Relaxed crystal structures

Co5Ni (C2/m), relaxed in r2SCAN:
{"group": "C2/m", "cell": {"a": 4.277, "b": 7.445, "c": 4.274, "beta": 109.16}, "sites": [["Ni", "2a", 0, 0, 0], ["Co", "4g", 0, 0.3329, 0], ["Co", "2d", 0, 0.5, 0.5], ["Co", "4h", 0, 0.1657, 0.5]]}
